Relaxed surfaces of NaCa3Si8 (R-3m)

Miller indices refer to the conventional cell with roughly a = 7.7 Å, c = 16.1 Å. A slab's termination, or an adsorbate's site, needn't be the most stable one. Unless it was free, the lattice is the bulk crystal's, which may come from another functional.

A (04-45) slab (15 Ca, 5 Na and 40 Si atoms), relaxed in RPBE with the first 12 atoms held:
60
Lattice="7.7435 0 0 -3.8717 24.1438 0 0 0 21.041" pbc="T T F"
Si 1.929 1.237 10.496
Si 5.815 1.237 10.496
Ca 0 3.708 10.521
Na 3.872 3.708 10.521
Si 1.929 6.178 10.545
Si 5.815 6.178 10.545
Si 0 13.315 10.485
Si 3.872 13.292 10.482
Ca -1.936 15.78 10.521
Ca 1.936 15.78 10.521
Si 3.872 18.244 10.556
Si 0 18.267 10.559
Ca 1.779 5.349 7.389
Na 3.841 16.796 7.405
Ca -0.024 17.379 7.391
Si -0.182 7.585 7.523
Ca 5.699 5.023 7.615
Si 0.64 2.681 7.701
Si 3.024 2.707 7.731
Si -1.194 14.716 7.721
Si 1.168 14.719 7.729
Si 1.978 19.401 7.974
Si 3.773 7.264 8.118
Si -2.059 19.337 8.077
Na 3.812 10.492 8.823
Ca -0.063 10.565 8.798
Si 1.72 8.111 8.904
Si 3.812 0.878 9.029
Si -1.923 12.915 9.044
Si 1.903 12.913 9.038
Ca 1.879 22.621 9.031
Si 0.012 0.849 9.052
Si 5.794 8.078 9.057
Si -0.027 20.194 9.083
Si 3.817 20.309 9.114
Ca -1.948 22.588 9.139
Ca 1.924 8.971 11.902
Si -0.054 11.25 11.927
Si 3.812 6.537 12.012
Si 0.012 6.566 11.989
Ca 5.751 8.939 12.01
Si 3.845 11.365 11.958
Si -1.969 18.646 12.003
Si 1.949 18.644 11.997
Si 1.922 23.481 11.984
Si -2.152 23.448 12.137
Ca 3.808 20.994 12.243
Na -0.06 21.067 12.218
Si 3.773 0.151 12.923
Si 1.812 12.222 12.964
Si -1.893 12.158 13.067
Si 0.64 4.734 13.34
Si 3.024 4.708 13.31
Si 2.678 16.844 13.32
Si 5.04 16.841 13.312
Ca 5.699 2.392 13.426
Si 3.69 23.974 13.518
Na -0.03 14.763 13.636
Ca 1.779 2.066 13.652
Ca 3.848 14.18 13.65

A (04-45) slab with H added as an adsorbate (15 Ca, 1 H, 5 Na and 40 Si atoms), relaxed in RPBE with the first 36 atoms held:
61
Lattice="7.7435 0 0 -3.8717 24.1438 0 0 0 21.041" pbc="T T F"
Ca 1.779 5.349 6.139
Ca -0.024 17.379 6.141
Na 3.841 16.796 6.155
Si -0.182 7.585 6.273
Ca 5.699 5.023 6.365
Si 0.64 2.681 6.451
Si 3.024 2.707 6.481
Si -1.194 14.716 6.471
Si 1.168 14.719 6.479
Si 1.978 19.401 6.724
Si -2.059 19.337 6.827
Si 3.773 7.264 6.868
Ca -0.063 10.565 7.548
Na 3.812 10.492 7.573
Si 1.72 8.111 7.654
Si 0.012 0.849 7.802
Si 3.812 0.878 7.779
Si 5.794 8.078 7.807
Si -1.923 12.915 7.794
Si 1.903 12.913 7.788
Si -0.027 20.194 7.833
Ca 1.879 22.621 7.781
Si 3.817 20.309 7.864
Ca -1.948 22.588 7.889
Si 1.929 1.237 9.246
Si 5.815 1.237 9.246
Si 0 13.315 9.235
Si 3.872 13.292 9.232
Ca 0 3.708 9.271
Na 3.872 3.708 9.271
Si 1.929 6.178 9.295
Si 5.815 6.178 9.295
Ca -1.936 15.78 9.271
Ca 1.936 15.78 9.271
Si 3.872 18.244 9.306
Si 0 18.267 9.309
Ca 1.886 8.989 10.63
Si 0.01 6.564 10.737
Si -0.144 11.286 10.688
Si 3.799 11.38 10.679
Si 1.921 23.478 10.732
Si 3.802 6.536 10.763
Ca 5.722 8.923 10.829
Si -1.969 18.608 10.767
Si 1.954 18.611 10.763
Si -2.152 23.444 10.884
Na -0.06 21.046 10.969
Ca 3.81 20.979 10.994
Si 3.772 0.146 11.673
Si 1.742 12.155 11.746
Si 0.636 4.73 12.09
Si 3.02 4.705 12.058
Si 5.725 11.811 12.136
Si 2.68 16.791 12.068
Si 5.046 16.774 12.05
Ca 5.695 2.392 12.176
Si 3.689 23.968 12.265
Ca 1.777 2.059 12.407
Ca 3.842 14.108 12.396
Na -0.09 14.621 12.412
H 5.672 10.518 12.982

A (04-45) slab with H added as an adsorbate (15 Ca, 1 H, 5 Na and 40 Si atoms), relaxed in RPBE with the first 36 atoms held:
61
Lattice="7.7435 0 0 -3.8717 24.1438 0 0 0 21.041" pbc="T T F"
Ca 1.779 5.349 6.139
Ca -0.024 17.379 6.141
Na 3.841 16.796 6.155
Si -0.182 7.585 6.273
Ca 5.699 5.023 6.365
Si 0.64 2.681 6.451
Si 3.024 2.707 6.481
Si -1.194 14.716 6.471
Si 1.168 14.719 6.479
Si 1.978 19.401 6.724
Si -2.059 19.337 6.827
Si 3.773 7.264 6.868
Ca -0.063 10.565 7.548
Na 3.812 10.492 7.573
Si 1.72 8.111 7.654
Si 0.012 0.849 7.802
Si 3.812 0.878 7.779
Si 5.794 8.078 7.807
Si -1.923 12.915 7.794
Si 1.903 12.913 7.788
Si -0.027 20.194 7.833
Ca 1.879 22.621 7.781
Si 3.817 20.309 7.864
Ca -1.948 22.588 7.889
Si 1.929 1.237 9.246
Si 5.815 1.237 9.246
Si 0 13.315 9.235
Si 3.872 13.292 9.232
Ca 0 3.708 9.271
Na 3.872 3.708 9.271
Si 1.929 6.178 9.295
Si 5.815 6.178 9.295
Ca -1.936 15.78 9.271
Ca 1.936 15.78 9.271
Si 3.872 18.244 9.306
Si 0 18.267 9.309
Si 0.014 6.542 10.74
Ca 1.849 9.011 10.657
Si -0.277 11.275 10.725
Si 3.735 11.418 10.706
Si 1.921 23.476 10.728
Si 3.786 6.511 10.771
Ca 5.695 8.843 10.842
Si -1.967 18.604 10.77
Si 1.958 18.613 10.764
Si -2.155 23.442 10.881
Na -0.06 21.046 10.968
Ca 3.811 20.979 10.992
Si 3.77 0.153 11.656
Si 1.614 12.234 11.665
Si -2.688 16.761 12.049
Si 0.626 4.708 12.096
Si 3.012 4.68 12.065
Si 2.698 16.795 12.071
Ca 5.696 2.39 12.178
Si 5.588 11.418 12.276
Ca 3.835 14.074 12.293
Si 3.686 23.958 12.267
Ca 1.771 2.043 12.426
Na 0.03 14.858 12.393
H -1.983 12.835 12.937

A (04-45) slab with OH added as an adsorbate (15 Ca, 1 H, 5 Na, 1 O and 40 Si atoms), relaxed in RPBE with the first 36 atoms held:
62
Lattice="7.7435 0 0 -3.8717 24.1438 0 0 0 21.041" pbc="T T F"
Ca 1.779 5.349 6.139
Ca -0.024 17.379 6.141
Na 3.841 16.796 6.155
Si -0.182 7.585 6.273
Ca 5.699 5.023 6.365
Si 0.64 2.681 6.451
Si 3.024 2.707 6.481
Si -1.194 14.716 6.471
Si 1.168 14.719 6.479
Si 1.978 19.401 6.724
Si -2.059 19.337 6.827
Si 3.773 7.264 6.868
Ca -0.063 10.565 7.548
Na 3.812 10.492 7.573
Si 1.72 8.111 7.654
Si 0.012 0.849 7.802
Si 3.812 0.878 7.779
Si 5.794 8.078 7.807
Si -1.923 12.915 7.794
Si 1.903 12.913 7.788
Si -0.027 20.194 7.833
Ca 1.879 22.621 7.781
Si 3.817 20.309 7.864
Ca -1.948 22.588 7.889
Si 1.929 1.237 9.246
Si 5.815 1.237 9.246
Si 0 13.315 9.235
Si 3.872 13.292 9.232
Ca 0 3.708 9.271
Na 3.872 3.708 9.271
Si 1.929 6.178 9.295
Si 5.815 6.178 9.295
Ca -1.936 15.78 9.271
Ca 1.936 15.78 9.271
Si 3.872 18.244 9.306
Si 0 18.267 9.309
Ca 1.891 8.988 10.622
Si 0.017 6.544 10.736
Si -0.133 11.291 10.671
Si 3.824 11.38 10.672
Si 1.92 23.473 10.728
Si 3.799 6.521 10.766
Si -1.968 18.607 10.767
Si 1.955 18.605 10.767
Si -2.156 23.442 10.881
Ca 5.744 8.884 10.959
Na -0.061 21.046 10.969
Ca 3.809 20.976 10.992
Si 3.77 0.146 11.663
Si 1.767 12.142 11.738
Si 5.053 16.769 12.05
Si 0.634 4.718 12.101
Si 3.02 4.691 12.063
Si 2.687 16.781 12.07
Ca 5.703 2.383 12.176
Si 5.754 11.767 12.16
Si 3.687 23.961 12.265
Ca 1.777 2.05 12.41
Ca 3.867 14.096 12.388
Na -0.047 14.635 12.409
O 5.786 10.171 13.012
H 5.221 10.141 13.799

A (04-45) slab with OH added as an adsorbate (15 Ca, 1 H, 5 Na, 1 O and 40 Si atoms), relaxed in RPBE with the first 36 atoms held:
62
Lattice="7.7435 0 0 -3.8717 24.1438 0 0 0 21.041" pbc="T T F"
Ca 1.779 5.349 6.139
Ca -0.024 17.379 6.141
Na 3.841 16.796 6.155
Si -0.182 7.585 6.273
Ca 5.699 5.023 6.365
Si 0.64 2.681 6.451
Si 3.024 2.707 6.481
Si -1.194 14.716 6.471
Si 1.168 14.719 6.479
Si 1.978 19.401 6.724
Si -2.059 19.337 6.827
Si 3.773 7.264 6.868
Ca -0.063 10.565 7.548
Na 3.812 10.492 7.573
Si 1.72 8.111 7.654
Si 0.012 0.849 7.802
Si 3.812 0.878 7.779
Si 5.794 8.078 7.807
Si -1.923 12.915 7.794
Si 1.903 12.913 7.788
Si -0.027 20.194 7.833
Ca 1.879 22.621 7.781
Si 3.817 20.309 7.864
Ca -1.948 22.588 7.889
Si 1.929 1.237 9.246
Si 5.815 1.237 9.246
Si 0 13.315 9.235
Si 3.872 13.292 9.232
Ca 0 3.708 9.271
Na 3.872 3.708 9.271
Si 1.929 6.178 9.295
Si 5.815 6.178 9.295
Ca -1.936 15.78 9.271
Ca 1.936 15.78 9.271
Si 3.872 18.244 9.306
Si 0 18.267 9.309
Ca 1.95 9.015 10.633
Si 3.81 6.273 10.732
Si -0.046 11.274 10.697
Si 3.887 11.378 10.677
Si 1.898 23.465 10.714
Si 0.025 6.54 10.78
Ca 5.798 8.983 10.767
Si -1.97 18.626 10.754
Si 1.95 18.614 10.752
Si -2.191 23.415 10.869
Na -0.073 21.045 10.962
Ca 3.793 20.971 10.994
Si 3.737 0.113 11.645
O 3.87 7.848 11.732
Si 1.852 12.188 11.718
Si -1.893 12.031 11.95
Si 0.684 4.727 12.136
Si -2.691 16.821 12.067
Si 2.687 16.816 12.076
Ca 5.652 2.344 12.181
Si 3.074 4.589 12.228
Si 3.654 23.931 12.265
Ca 1.74 1.992 12.409
Ca 3.881 14.15 12.394
Na -0.013 14.682 12.375
H 3.787 7.585 12.668

A (04-45) slab (15 Ca, 5 Na and 40 Si atoms), relaxed in RPBE with the first 36 atoms held:
60
Lattice="7.7435 0 0 -3.8717 24.1438 0 0 0 21.041" pbc="T T F"
Ca 1.779 5.349 6.139
Ca -0.024 17.379 6.141
Na 3.841 16.796 6.155
Si -0.182 7.585 6.273
Ca 5.699 5.023 6.365
Si 0.64 2.681 6.451
Si 3.024 2.707 6.481
Si -1.194 14.716 6.471
Si 1.168 14.719 6.479
Si 1.978 19.401 6.724
Si -2.059 19.337 6.827
Si 3.773 7.264 6.868
Ca -0.063 10.565 7.548
Na 3.812 10.492 7.573
Si 1.72 8.111 7.654
Si 0.012 0.849 7.802
Si 3.812 0.878 7.779
Si 5.794 8.078 7.807
Si -1.923 12.915 7.794
Si 1.903 12.913 7.788
Si -0.027 20.194 7.833
Ca 1.879 22.621 7.781
Si 3.817 20.309 7.864
Ca -1.948 22.588 7.889
Si 1.929 1.237 9.246
Si 5.815 1.237 9.246
Si 0 13.315 9.235
Si 3.872 13.292 9.232
Ca 0 3.708 9.271
Na 3.872 3.708 9.271
Si 1.929 6.178 9.295
Si 5.815 6.178 9.295
Ca -1.936 15.78 9.271
Ca 1.936 15.78 9.271
Si 3.872 18.244 9.306
Si 0 18.267 9.309
Ca 1.879 9.015 10.642
Si 0.013 6.564 10.735
Si -0.181 11.293 10.728
Si 3.846 11.394 10.729
Si 1.921 23.477 10.73
Si 3.798 6.537 10.761
Ca 5.729 8.912 10.816
Si -1.969 18.612 10.763
Si 1.956 18.612 10.76
Si -2.152 23.442 10.882
Na -0.059 21.049 10.966
Ca 3.809 20.982 10.993
Si 3.771 0.146 11.668
Si 1.763 12.205 11.656
Si 0.635 4.729 12.088
Si 3.02 4.706 12.056
Si -2.687 16.788 12.062
Si 2.689 16.796 12.07
Ca 5.693 2.391 12.175
Si 5.743 11.833 12.153
Si 3.689 23.968 12.264
Ca 1.78 2.058 12.404
Ca 3.853 14.113 12.398
Na -0.057 14.628 12.386
